Relaxed structures from a DFT study of these cases:
- a 2-atom Mo cluster on bare β-Si3N4(0001)
- a single Mo adatom on bare β-Si3N4(0001)
- a 3-atom Mo cluster on bare β-Si3N4(0001)
- a 4-atom Mo cluster on bare β-Si3N4(0001)
- a 5-atom Mo cluster on bare β-Si3N4(0001)
- a 6-atom Mo cluster on bare β-Si3N4(0001)

They can include metastable forms and reference structures, such as a clean host or a free molecule. Learned potentials proposed many of the starting structures, and made any amorphous part.

A slab (H18Mo5N60Si45, net moment 6 μB), relaxed in rev-vdW-DF2 with the first 60 atoms held:
128
Lattice="13.1581 0 0 -6.5791 11.3953 0 0 0 25.8" pbc="T T F"
H 10.907 0.976 2
H 6.859 1.36 2
H 1.971 1.461 2
H 4.328 4.775 2
H 0.28 5.159 2
H 8.55 5.26 2
H -2.251 8.573 2
H 6.859 8.957 2
H 1.971 9.058 2
H 4.547 1.866 2.36
H -0.658 2.726 2.36
H 9.269 3.005 2.36
H -2.032 5.664 2.36
H 5.922 6.525 2.36
H 2.69 6.803 2.36
H 4.547 9.463 2.36
H -0.657 10.323 2.36
H -3.889 10.601 2.36
N 8.772 0 3.197
Si 10.487 0.212 3.197
Si 7.731 1.379 3.197
Si 1.52 2.207 3.197
N -0.204 2.392 3.197
N 4.609 2.426 3.197
N 8.752 2.779 3.197
N 2.193 3.798 3.197
Si 3.908 4.011 3.197
Si 1.152 5.177 3.197
Si 8.099 6.006 3.197
N -1.97 6.225 3.197
N 6.376 6.19 3.197
N 2.173 6.577 3.197
N -4.386 7.597 3.197
Si -2.672 7.809 3.197
Si 7.731 8.975 3.197
Si 1.52 9.804 3.197
N -0.204 9.989 3.197
N 4.609 10.023 3.197
N -4.406 10.375 3.197
N 4.386 0 4.649
N 10.985 1.02 4.649
N 1.97 1.372 4.649
N 6.782 1.406 4.649
Si 5.059 1.591 4.649
Si -1.152 2.42 4.649
Si 9.251 3.586 4.649
N -2.193 3.798 4.649
N 4.406 4.818 4.649
N 0.203 5.205 4.649
N 8.549 5.171 4.649
Si -1.52 5.39 4.649
Si 5.427 6.218 4.649
Si 2.672 7.384 4.649
N 4.386 7.597 4.649
N -2.173 8.617 4.649
N 1.97 8.969 4.649
N 6.782 9.003 4.649
Si 5.059 9.188 4.649
Si -1.152 10.017 4.649
Si -3.908 11.183 4.649
Si 10.502 0.188 6.09
Si 7.745 1.367 6.066
Si 1.485 2.207 6.086
N -0.25 2.357 6.136
N 4.651 2.428 6.119
N 8.72 2.807 6.131
N 2.167 3.796 6.112
Si 3.889 3.984 6.08
Si 1.139 5.192 6.141
Si 8.144 6.034 6.105
N -1.942 6.205 6.124
N 6.406 6.196 6.066
N 2.176 6.6 6.11
N -4.353 7.626 6.12
Si -2.625 7.812 6.146
Si 7.763 9.003 6.08
Si 1.486 9.782 6.133
N -0.234 9.977 6.119
N 4.662 10.006 6.139
N -4.419 10.433 6.13
N 2.207 11.373 6.129
N 6.791 1.2 7.511
N 4.33 4.858 7.48
Si 5.453 6.162 7.479
N 10.881 1.021 7.593
N 2.038 1.461 7.561
Si 5.091 1.641 7.646
Si 9.178 3.635 7.644
N 0.241 5.2 7.637
N 8.586 5.267 7.579
Si -1.513 5.352 7.613
Si 2.684 7.413 7.556
N -2.211 8.651 7.611
N 6.836 8.903 7.561
N 1.986 8.986 7.607
Si -1.186 10.062 7.613
N 4.369 0.066 7.669
Si -1.172 2.395 7.676
N 10.914 3.766 7.669
N 4.433 7.59 7.699
Si 5.137 9.214 7.661
Si -3.929 11.225 7.667
Si 7.914 1.329 8.765
Si 1.362 2.4 8.814
Si -5.162 9.039 8.819
Si 3.876 11.345 8.851
N 4.99 2.671 9.022
N 8.376 2.901 9.03
N 6.295 6.087 9.026
N -1.981 6.23 8.993
N 2.378 6.531 9.021
N -0.209 10.01 9.017
N -0.237 2.378 9.077
Si 3.972 4.066 9.062
N 4.676 9.963 9.104
N -4.423 10.452 9.08
Si 1.118 5.231 9.219
Si 8.131 5.981 9.161
Si -2.571 7.863 9.181
Si 1.485 9.646 9.206
N 2.228 3.781 9.28
N -4.38 7.623 9.309
N 2.221 11.375 9.312
Mo 6.587 4.099 9.68
Mo 4.346 6.477 9.836
Mo -0.851 6.557 10.614
Mo 1.332 7.388 10.648
Mo -0.514 8.864 10.655

A slab (H18Mo5N60Si45), relaxed in PBEsol with the first 60 atoms held:
128
Lattice="13.1581 0 0 -6.5791 11.3953 0 0 0 25.8" pbc="T T F"
H 10.907 0.976 2
H 6.859 1.36 2
H 1.971 1.461 2
H 4.328 4.775 2
H 0.28 5.159 2
H 8.55 5.26 2
H -2.251 8.573 2
H 6.859 8.957 2
H 1.971 9.058 2
H 4.547 1.866 2.36
H -0.658 2.726 2.36
H 9.269 3.005 2.36
H -2.032 5.664 2.36
H 5.922 6.525 2.36
H 2.69 6.803 2.36
H 4.547 9.463 2.36
H -0.657 10.323 2.36
H -3.889 10.601 2.36
N 8.772 0 3.197
Si 10.487 0.212 3.197
Si 7.731 1.379 3.197
Si 1.52 2.207 3.197
N -0.204 2.392 3.197
N 4.609 2.426 3.197
N 8.752 2.779 3.197
N 2.193 3.798 3.197
Si 3.908 4.011 3.197
Si 1.152 5.177 3.197
Si 8.099 6.006 3.197
N -1.97 6.225 3.197
N 6.376 6.19 3.197
N 2.173 6.577 3.197
N -4.386 7.597 3.197
Si -2.672 7.809 3.197
Si 7.731 8.975 3.197
Si 1.52 9.804 3.197
N -0.204 9.989 3.197
N 4.609 10.023 3.197
N -4.406 10.375 3.197
N 4.386 0 4.649
N 10.985 1.02 4.649
N 1.97 1.372 4.649
N 6.782 1.406 4.649
Si 5.059 1.591 4.649
Si -1.152 2.42 4.649
Si 9.251 3.586 4.649
N -2.193 3.798 4.649
N 4.406 4.818 4.649
N 0.203 5.205 4.649
N 8.549 5.171 4.649
Si -1.52 5.39 4.649
Si 5.427 6.218 4.649
Si 2.672 7.384 4.649
N 4.386 7.597 4.649
N -2.173 8.617 4.649
N 1.97 8.969 4.649
N 6.782 9.003 4.649
Si 5.059 9.188 4.649
Si -1.152 10.017 4.649
Si -3.908 11.183 4.649
Si 10.515 0.186 6.089
Si 7.746 1.374 6.079
Si 1.482 2.196 6.089
N -0.242 2.368 6.127
N 4.645 2.432 6.113
N 8.729 2.807 6.113
Si 3.896 4 6.079
Si 1.148 5.206 6.116
Si 8.095 6.022 6.079
N -1.986 6.201 6.093
N 6.363 6.157 6.113
N 2.202 6.575 6.093
Si -2.645 7.798 6.116
Si 7.739 9.013 6.089
Si 1.496 9.787 6.116
N -0.216 10.015 6.093
N 4.649 10.002 6.127
N -4.408 10.421 6.127
N 2.163 3.791 6.155
N -4.378 7.627 6.155
N 2.214 11.374 6.155
N 6.803 1.279 7.546
N 4.285 4.864 7.546
N 8.649 5.252 7.546
N 4.385 0.028 7.616
N 10.923 1.024 7.572
N 2.004 1.424 7.572
Si 5.084 1.616 7.638
Si 9.216 3.595 7.638
N 10.941 3.784 7.616
N 0.198 5.347 7.575
Si -1.561 5.36 7.577
Si 5.436 6.184 7.638
Si 2.717 7.364 7.577
N 4.411 7.583 7.616
N -2.047 8.55 7.575
N 1.849 8.893 7.575
N 6.81 8.948 7.572
Si -1.157 10.067 7.577
Si -1.168 2.409 7.656
Si 5.077 9.179 7.656
Si -3.909 11.203 7.656
Mo 0 7.597 8.417
Si 7.965 1.443 8.781
Si 1.366 2.407 8.814
Si 3.846 3.775 8.781
Si 7.926 6.177 8.781
Si -5.178 9.009 8.814
Si 3.811 11.374 8.815
N -1.812 6.344 8.957
N 1.991 6.655 8.957
N -0.18 9.793 8.957
N 4.683 2.425 9.054
N -0.23 2.474 9.056
N 8.716 2.843 9.054
N 6.338 6.127 9.054
N 4.551 9.959 9.056
N -4.322 10.358 9.056
Si 1.045 5.226 9.245
Si -2.576 7.877 9.245
Si 1.53 9.688 9.245
N 8.746 0.011 9.299
N 2.216 3.815 9.299
N 8.775 7.569 9.299
Mo -0.626 6.212 10.73
Mo 1.513 7.747 10.728
Mo -0.886 8.831 10.73
Mo -0.002 7.595 12.518

A slab (H18Mo5N60Si45), relaxed in rev-vdW-DF2 with the first 60 atoms held:
128
Lattice="13.1581 0 0 -6.5791 11.3953 0 0 0 25.8" pbc="T T F"
H 10.907 0.976 2
H 6.859 1.36 2
H 1.971 1.461 2
H 4.328 4.775 2
H 0.28 5.159 2
H 8.55 5.26 2
H -2.251 8.573 2
H 6.859 8.957 2
H 1.971 9.058 2
H 4.547 1.866 2.36
H -0.658 2.726 2.36
H 9.269 3.005 2.36
H -2.032 5.664 2.36
H 5.922 6.525 2.36
H 2.69 6.803 2.36
H 4.547 9.463 2.36
H -0.657 10.323 2.36
H -3.889 10.601 2.36
N 8.772 0 3.197
Si 10.487 0.212 3.197
Si 7.731 1.379 3.197
Si 1.52 2.207 3.197
N -0.204 2.392 3.197
N 4.609 2.426 3.197
N 8.752 2.779 3.197
N 2.193 3.798 3.197
Si 3.908 4.011 3.197
Si 1.152 5.177 3.197
Si 8.099 6.006 3.197
N -1.97 6.225 3.197
N 6.376 6.19 3.197
N 2.173 6.577 3.197
N -4.386 7.597 3.197
Si -2.672 7.809 3.197
Si 7.731 8.975 3.197
Si 1.52 9.804 3.197
N -0.204 9.989 3.197
N 4.609 10.023 3.197
N -4.406 10.375 3.197
N 4.386 0 4.649
N 10.985 1.02 4.649
N 1.97 1.372 4.649
N 6.782 1.406 4.649
Si 5.059 1.591 4.649
Si -1.152 2.42 4.649
Si 9.251 3.586 4.649
N -2.193 3.798 4.649
N 4.406 4.818 4.649
N 0.203 5.205 4.649
N 8.549 5.171 4.649
Si -1.52 5.39 4.649
Si 5.427 6.218 4.649
Si 2.672 7.384 4.649
N 4.386 7.597 4.649
N -2.173 8.617 4.649
N 1.97 8.969 4.649
N 6.782 9.003 4.649
Si 5.059 9.188 4.649
Si -1.152 10.017 4.649
Si -3.908 11.183 4.649
Si 10.515 0.185 6.095
Si 7.747 1.376 6.085
Si 1.481 2.196 6.095
N -0.244 2.369 6.133
N 4.648 2.431 6.12
N 8.729 2.81 6.12
Si 3.897 3.998 6.085
Si 1.147 5.206 6.122
Si 8.093 6.021 6.085
N -1.982 6.2 6.1
N 6.36 6.154 6.12
N 2.201 6.579 6.1
Si -2.644 7.799 6.122
Si 7.74 9.014 6.095
Si 1.496 9.786 6.122
N -0.219 10.012 6.1
N 4.649 10 6.133
N -4.406 10.421 6.132
N 2.164 3.792 6.153
N -4.378 7.626 6.154
N 2.213 11.374 6.154
N 4.384 0.03 7.624
N 10.923 1.018 7.581
N 6.811 1.285 7.559
N 2 1.427 7.58
Si 5.091 1.616 7.649
Si 9.213 3.601 7.649
N 10.94 3.782 7.624
N 4.286 4.854 7.56
N 0.199 5.336 7.589
N 8.64 5.256 7.56
Si -1.562 5.357 7.588
Si 5.433 6.178 7.649
Si 2.72 7.364 7.588
N 4.413 7.583 7.624
N -2.057 8.555 7.588
N 1.858 8.899 7.588
N 6.815 8.95 7.581
Si -1.159 10.07 7.588
Si -1.171 2.403 7.666
Si 5.083 9.18 7.666
Si -3.913 11.208 7.666
Mo 0 7.597 8.434
Si 7.956 1.452 8.816
Si 1.363 2.381 8.85
Si 3.858 3.778 8.816
Si 7.922 6.165 8.816
Si -5.198 9.024 8.85
Si 3.835 11.385 8.85
N -1.825 6.336 8.973
N 2.004 6.647 8.973
N -0.18 9.809 8.973
N 4.692 2.421 9.073
N -0.237 2.459 9.074
N 8.716 2.853 9.073
N 6.33 6.121 9.073
N 4.568 9.96 9.074
N -4.332 10.372 9.074
N 8.758 0.02 9.311
N 2.218 3.8 9.311
Si 1.055 5.219 9.262
N 8.762 7.575 9.311
Si -2.586 7.872 9.263
Si 1.53 9.7 9.262
Mo -0.623 6.203 10.764
Mo 1.522 7.756 10.761
Mo -0.895 8.833 10.764
Mo -0.003 7.596 12.565

A slab (H18Mo6N60Si45, net moment 4 μB), relaxed in r2SCAN+rVV10 with the first 60 atoms held:
129
Lattice="13.1581 0 0 -6.5791 11.3953 0 0 0 25.8" pbc="T T F"
H 10.907 0.976 2
H 6.859 1.36 2
H 1.971 1.461 2
H 4.328 4.775 2
H 0.28 5.159 2
H 8.55 5.26 2
H -2.251 8.573 2
H 6.859 8.957 2
H 1.971 9.058 2
H 4.547 1.866 2.36
H -0.658 2.726 2.36
H 9.269 3.005 2.36
H -2.032 5.664 2.36
H 5.922 6.525 2.36
H 2.69 6.803 2.36
H 4.547 9.463 2.36
H -0.657 10.323 2.36
H -3.889 10.601 2.36
N 8.772 0 3.197
Si 10.487 0.212 3.197
Si 7.731 1.379 3.197
Si 1.52 2.207 3.197
N -0.204 2.392 3.197
N 4.609 2.426 3.197
N 8.752 2.779 3.197
N 2.193 3.798 3.197
Si 3.908 4.011 3.197
Si 1.152 5.177 3.197
Si 8.099 6.006 3.197
N -1.97 6.225 3.197
N 6.376 6.19 3.197
N 2.173 6.577 3.197
N -4.386 7.597 3.197
Si -2.672 7.809 3.197
Si 7.731 8.975 3.197
Si 1.52 9.804 3.197
N -0.204 9.989 3.197
N 4.609 10.023 3.197
N -4.406 10.375 3.197
N 4.386 0 4.649
N 10.985 1.02 4.649
N 1.97 1.372 4.649
N 6.782 1.406 4.649
Si 5.059 1.591 4.649
Si -1.152 2.42 4.649
Si 9.251 3.586 4.649
N -2.193 3.798 4.649
N 4.406 4.818 4.649
N 0.203 5.205 4.649
N 8.549 5.171 4.649
Si -1.52 5.39 4.649
Si 5.427 6.218 4.649
Si 2.672 7.384 4.649
N 4.386 7.597 4.649
N -2.173 8.617 4.649
N 1.97 8.969 4.649
N 6.782 9.003 4.649
Si 5.059 9.188 4.649
Si -1.152 10.017 4.649
Si -3.908 11.183 4.649
Si 3.891 3.985 6.049
Si 10.483 0.173 6.093
Si 7.744 1.367 6.101
Si 1.51 2.195 6.117
N -0.22 2.382 6.087
N 4.634 2.419 6.119
N 8.77 2.786 6.096
N 2.179 3.781 6.098
Si 1.183 5.2 6.084
Si 8.06 6.008 6.102
N 6.339 6.149 6.125
N -1.959 6.264 6.062
N 2.166 6.612 6.107
N 8.754 7.599 6.126
Si -2.704 7.836 6.071
Si 7.722 8.999 6.123
Si 1.489 9.775 6.089
N -0.246 9.94 6.128
N 4.627 9.999 6.104
N -4.398 10.397 6.115
N 2.185 11.368 6.117
N 10.922 1.038 7.524
N 6.831 1.35 7.547
Si -1.194 2.383 7.492
Si 9.228 3.63 7.535
N 4.223 4.864 7.483
N 0.215 5.16 7.513
N 8.602 5.219 7.531
Si -1.453 5.495 7.49
N 1.933 1.395 7.598
Si 5.126 1.623 7.635
Si 5.391 6.143 7.629
N -2.272 8.609 7.585
N 6.781 8.936 7.573
N 2.045 8.992 7.552
Si 5.053 9.139 7.578
Si -3.898 11.208 7.606
N 4.395 0.041 7.658
N -2.176 3.853 7.658
Si 2.656 7.335 7.672
N 4.392 7.556 7.66
Si -1.164 10.011 7.669
Si 3.76 3.845 8.744
Si -2.884 7.554 8.778
Si 1.394 9.972 8.777
N 4.602 10.06 8.948
N -0.314 2.534 8.959
N 4.885 2.668 9.005
N 8.768 2.761 8.954
Si 1.177 5.196 9.009
N 6.303 5.742 9.007
N -1.996 6.171 8.989
N 2.159 6.505 9.033
N -0.197 9.987 9.033
N -4.387 10.339 8.991
Si 10.536 0.27 9.08
Si 7.669 1.356 9.108
Si 7.997 5.842 9.102
Si 7.655 9.034 9.103
Si 1.399 2.074 9.16
N 2.155 3.711 9.231
N 2.214 11.385 9.245
N 8.658 7.522 9.276
Mo 6.914 3.644 9.686
Mo -1.561 4.153 9.738
Mo 5.779 10.225 10.539
Mo -5.374 11.258 10.528
Mo 12.318 1.386 10.564
Mo 10.011 2.97 10.62

A slab (H18Mo6N60Si45, net moment 2 μB), relaxed in r2SCAN+rVV10 with the first 60 atoms held:
129
Lattice="13.1581 0 0 -6.5791 11.3953 0 0 0 25.8" pbc="T T F"
H 10.907 0.976 2
H 6.859 1.36 2
H 1.971 1.461 2
H 4.328 4.775 2
H 0.28 5.159 2
H 8.55 5.26 2
H -2.251 8.573 2
H 6.859 8.957 2
H 1.971 9.058 2
H 4.547 1.866 2.36
H -0.658 2.726 2.36
H 9.269 3.005 2.36
H -2.032 5.664 2.36
H 5.922 6.525 2.36
H 2.69 6.803 2.36
H 4.547 9.463 2.36
H -0.657 10.323 2.36
H -3.889 10.601 2.36
N 8.772 0 3.197
Si 10.487 0.212 3.197
Si 7.731 1.379 3.197
Si 1.52 2.207 3.197
N -0.204 2.392 3.197
N 4.609 2.426 3.197
N 8.752 2.779 3.197
N 2.193 3.798 3.197
Si 3.908 4.011 3.197
Si 1.152 5.177 3.197
Si 8.099 6.006 3.197
N -1.97 6.225 3.197
N 6.376 6.19 3.197
N 2.173 6.577 3.197
N -4.386 7.597 3.197
Si -2.672 7.809 3.197
Si 7.731 8.975 3.197
Si 1.52 9.804 3.197
N -0.204 9.989 3.197
N 4.609 10.023 3.197
N -4.406 10.375 3.197
N 4.386 0 4.649
N 10.985 1.02 4.649
N 1.97 1.372 4.649
N 6.782 1.406 4.649
Si 5.059 1.591 4.649
Si -1.152 2.42 4.649
Si 9.251 3.586 4.649
N -2.193 3.798 4.649
N 4.406 4.818 4.649
N 0.203 5.205 4.649
N 8.549 5.171 4.649
Si -1.52 5.39 4.649
Si 5.427 6.218 4.649
Si 2.672 7.384 4.649
N 4.386 7.597 4.649
N -2.173 8.617 4.649
N 1.97 8.969 4.649
N 6.782 9.003 4.649
Si 5.059 9.188 4.649
Si -1.152 10.017 4.649
Si -3.908 11.183 4.649
Si 10.476 0.177 6.089
Si 7.737 1.389 6.11
Si 1.554 2.234 6.067
N -0.173 2.379 6.058
N 4.608 2.416 6.099
N 8.787 2.766 6.068
Si 3.92 4.014 6.106
Si 1.162 5.238 6.123
Si 8.072 6.018 6.091
N -1.974 6.189 6.115
N 6.358 6.212 6.091
N 2.184 6.624 6.121
N -4.378 7.594 6.142
Si -2.654 7.797 6.117
Si 7.733 8.991 6.081
Si 1.48 9.786 6.088
N -0.242 9.987 6.115
N 4.634 10.021 6.098
N -4.424 10.413 6.112
N 2.161 11.385 6.143
N 2.199 3.832 6.151
N 10.933 1.034 7.501
Si -1.101 2.303 7.485
Si 9.29 3.575 7.492
N 4.474 4.823 7.55
N 8.44 5.087 7.529
N 6.779 8.904 7.531
N 4.37 0.004 7.616
N 2.008 1.45 7.56
Si 5.051 1.56 7.57
N 6.827 1.605 7.609
N 0.222 5.215 7.582
Si -1.476 5.411 7.6
Si 5.395 6.339 7.552
N 4.372 7.669 7.619
N -2.185 8.582 7.584
N 1.985 9.01 7.561
Si -3.939 11.194 7.64
N -2.132 3.758 7.659
Si 2.662 7.397 7.671
Si 5.053 9.268 7.66
Si -1.165 9.995 7.652
Mo 6.461 3.907 8.418
Si 1.365 2.43 8.789
Si 7.933 9.014 8.772
Si 1.389 10.034 8.784
N 4.754 2.597 8.907
N 8.971 2.725 8.945
N 6.41 6.037 8.909
Si 10.552 0.197 9.047
N -0.263 2.386 8.985
N -2.168 6.149 8.981
N 2.287 6.502 9.023
N -0.205 10.095 9.018
N 4.658 10.101 9.033
N -4.433 10.394 9.019
Si 1.155 5.311 9.102
Si -2.668 7.803 9.084
N 8.789 0.037 9.249
Si 7.739 1.468 9.221
Si 3.914 4.127 9.177
Si 8.153 5.905 9.169
N 8.718 7.585 9.232
N 2.174 3.804 9.291
Mo 10.936 3.033 9.764
Mo 5.954 2.594 10.645
Mo 8.212 3.842 10.571
Mo -2.52 4.996 10.618
Mo 5.831 4.953 10.627

A slab (H18Mo6N60Si45, net moment 2 μB), relaxed in PBEsol with the first 60 atoms held:
129
Lattice="13.1581 0 0 -6.5791 11.3953 0 0 0 25.8" pbc="T T F"
H 10.907 0.976 2
H 6.859 1.36 2
H 1.971 1.461 2
H 4.328 4.775 2
H 0.28 5.159 2
H 8.55 5.26 2
H -2.251 8.573 2
H 6.859 8.957 2
H 1.971 9.058 2
H 4.547 1.866 2.36
H -0.658 2.726 2.36
H 9.269 3.005 2.36
H -2.032 5.664 2.36
H 5.922 6.525 2.36
H 2.69 6.803 2.36
H 4.547 9.463 2.36
H -0.657 10.323 2.36
H -3.889 10.601 2.36
N 8.772 0 3.197
Si 10.487 0.212 3.197
Si 7.731 1.379 3.197
Si 1.52 2.207 3.197
N -0.204 2.392 3.197
N 4.609 2.426 3.197
N 8.752 2.779 3.197
N 2.193 3.798 3.197
Si 3.908 4.011 3.197
Si 1.152 5.177 3.197
Si 8.099 6.006 3.197
N -1.97 6.225 3.197
N 6.376 6.19 3.197
N 2.173 6.577 3.197
N -4.386 7.597 3.197
Si -2.672 7.809 3.197
Si 7.731 8.975 3.197
Si 1.52 9.804 3.197
N -0.204 9.989 3.197
N 4.609 10.023 3.197
N -4.406 10.375 3.197
N 4.386 0 4.649
N 10.985 1.02 4.649
N 1.97 1.372 4.649
N 6.782 1.406 4.649
Si 5.059 1.591 4.649
Si -1.152 2.42 4.649
Si 9.251 3.586 4.649
N -2.193 3.798 4.649
N 4.406 4.818 4.649
N 0.203 5.205 4.649
N 8.549 5.171 4.649
Si -1.52 5.39 4.649
Si 5.427 6.218 4.649
Si 2.672 7.384 4.649
N 4.386 7.597 4.649
N -2.173 8.617 4.649
N 1.97 8.969 4.649
N 6.782 9.003 4.649
Si 5.059 9.188 4.649
Si -1.152 10.017 4.649
Si -3.908 11.183 4.649
Si 10.485 0.176 6.104
Si 7.739 1.356 6.104
Si 1.516 2.189 6.128
N -0.214 2.377 6.087
N 4.63 2.421 6.126
N 8.764 2.779 6.096
N 2.176 3.78 6.106
Si 3.885 3.988 6.053
Si 1.18 5.2 6.091
Si 8.068 6.013 6.104
N 6.343 6.151 6.13
N -1.96 6.269 6.065
N 2.168 6.612 6.114
N 8.756 7.607 6.144
Si -2.698 7.847 6.084
Si 7.711 9.002 6.138
Si 1.49 9.764 6.102
N -0.249 9.937 6.137
N 4.626 9.998 6.111
N -4.401 10.399 6.124
N 2.184 11.361 6.133
N 10.922 1.045 7.54
N 6.821 1.337 7.547
Si -1.186 2.388 7.497
Si 9.224 3.626 7.532
N 4.212 4.885 7.479
N 0.212 5.165 7.521
N 8.619 5.227 7.535
Si -1.46 5.489 7.496
N 1.937 1.398 7.625
Si 5.121 1.636 7.645
N -2.181 3.847 7.643
Si 5.402 6.142 7.635
N -2.258 8.605 7.613
N 6.767 8.927 7.593
N 2.049 8.976 7.566
Si 5.036 9.145 7.599
Si -3.902 11.2 7.622
N 4.392 0.048 7.684
Si 2.657 7.311 7.692
N 4.395 7.549 7.694
Si -1.152 10.023 7.689
Si 3.768 3.882 8.765
Si -2.912 7.53 8.78
Si 1.423 9.993 8.786
N -0.31 2.569 8.963
N 4.937 2.72 9.018
N 8.727 2.775 8.962
Si 1.139 5.177 9.05
N 6.306 5.664 9.014
N -2.017 6.138 9.014
N 4.553 10.058 8.967
N -4.395 10.318 9.001
Si 10.556 0.303 9.12
Si 7.633 1.34 9.122
Si 8.014 5.808 9.117
N 2.175 6.466 9.061
Si 7.622 9.021 9.143
N -0.176 10.037 9.057
Si 1.404 2.095 9.188
N 8.804 0.017 9.283
N 2.166 3.715 9.269
N 8.633 7.499 9.311
Mo 6.913 3.635 9.685
Mo -1.6 4.126 9.734
Mo -5.419 11.247 10.497
Mo -0.712 1.355 10.564
Mo 9.982 3.014 10.565
Mo 5.709 10.296 10.565

A slab (H18Mo6N60Si45, net moment 2 μB), relaxed in rev-vdW-DF2 with the first 60 atoms held:
129
Lattice="13.1581 0 0 -6.5791 11.3953 0 0 0 25.8" pbc="T T F"
H 10.907 0.976 2
H 6.859 1.36 2
H 1.971 1.461 2
H 4.328 4.775 2
H 0.28 5.159 2
H 8.55 5.26 2
H -2.251 8.573 2
H 6.859 8.957 2
H 1.971 9.058 2
H 4.547 1.866 2.36
H -0.658 2.726 2.36
H 9.269 3.005 2.36
H -2.032 5.664 2.36
H 5.922 6.525 2.36
H 2.69 6.803 2.36
H 4.547 9.463 2.36
H -0.657 10.323 2.36
H -3.889 10.601 2.36
N 8.772 0 3.197
Si 10.487 0.212 3.197
Si 7.731 1.379 3.197
Si 1.52 2.207 3.197
N -0.204 2.392 3.197
N 4.609 2.426 3.197
N 8.752 2.779 3.197
N 2.193 3.798 3.197
Si 3.908 4.011 3.197
Si 1.152 5.177 3.197
Si 8.099 6.006 3.197
N -1.97 6.225 3.197
N 6.376 6.19 3.197
N 2.173 6.577 3.197
N -4.386 7.597 3.197
Si -2.672 7.809 3.197
Si 7.731 8.975 3.197
Si 1.52 9.804 3.197
N -0.204 9.989 3.197
N 4.609 10.023 3.197
N -4.406 10.375 3.197
N 4.386 0 4.649
N 10.985 1.02 4.649
N 1.97 1.372 4.649
N 6.782 1.406 4.649
Si 5.059 1.591 4.649
Si -1.152 2.42 4.649
Si 9.251 3.586 4.649
N -2.193 3.798 4.649
N 4.406 4.818 4.649
N 0.203 5.205 4.649
N 8.549 5.171 4.649
Si -1.52 5.39 4.649
Si 5.427 6.218 4.649
Si 2.672 7.384 4.649
N 4.386 7.597 4.649
N -2.173 8.617 4.649
N 1.97 8.969 4.649
N 6.782 9.003 4.649
Si 5.059 9.188 4.649
Si -1.152 10.017 4.649
Si -3.908 11.183 4.649
Si 10.487 0.178 6.11
Si 7.738 1.361 6.112
Si 1.515 2.188 6.135
N -0.217 2.377 6.094
N 4.634 2.42 6.131
N 8.767 2.783 6.106
N 2.177 3.78 6.111
Si 3.889 3.989 6.06
Si 1.178 5.2 6.1
Si 8.067 6.008 6.112
N 6.341 6.149 6.135
N -1.961 6.263 6.072
N 2.167 6.614 6.119
N 8.755 7.605 6.143
Si -2.699 7.842 6.087
Si 7.711 9.003 6.143
Si 1.49 9.767 6.106
N -0.249 9.94 6.142
N 4.63 9.999 6.117
N -4.401 10.401 6.129
N 2.186 11.365 6.134
Si -1.182 2.385 7.511
N 4.216 4.881 7.493
N 0.217 5.168 7.536
Si -1.454 5.489 7.506
N 10.923 1.041 7.555
N 6.827 1.342 7.565
N 1.935 1.399 7.637
Si 9.224 3.625 7.55
N 8.612 5.224 7.551
Si 5.399 6.146 7.644
N -2.26 8.603 7.616
N 6.773 8.929 7.605
N 2.044 8.984 7.575
Si 5.042 9.147 7.608
Si -3.903 11.202 7.631
N 4.393 0.046 7.691
Si 5.122 1.635 7.655
N -2.178 3.846 7.666
Si 2.652 7.322 7.7
N 4.392 7.554 7.693
Si -1.155 10.016 7.698
Si 3.769 3.89 8.789
Si -2.886 7.548 8.817
Si 1.415 9.97 8.822
N -0.308 2.546 8.983
N 4.92 2.709 9.034
N 8.736 2.778 8.993
N 6.303 5.696 9.034
N -2.005 6.145 9.026
N 4.567 10.054 8.985
N -4.397 10.323 9.017
Si 10.553 0.29 9.132
Si 7.637 1.345 9.147
Si 1.129 5.199 9.087
Si 8.011 5.815 9.14
N 2.171 6.489 9.079
N -0.188 10.015 9.076
Si 1.414 2.103 9.208
Si 7.629 9.014 9.161
N 8.798 0.006 9.294
N 2.164 3.729 9.283
N 8.65 7.503 9.323
Mo 6.904 3.641 9.731
Mo -1.583 4.136 9.777
Mo -5.398 11.234 10.549
Mo -0.703 1.353 10.614
Mo 9.997 3.017 10.625
Mo 5.712 10.278 10.611
